Relaxed crystal structures

YThCo3 (Immm), relaxed in r2SCAN:
{"group": "Immm", "cell": {"a": 3.924, "b": 9.78, "c": 10.514}, "sites": [["Th", "4h", 0, 0.298, 0.5], ["Y", "4j", 0.5, 0, 0.3159], ["Co", "4i", 0, 0, 0.1077], ["Co", "8l", 0, 0.2048, 0.2151]]}
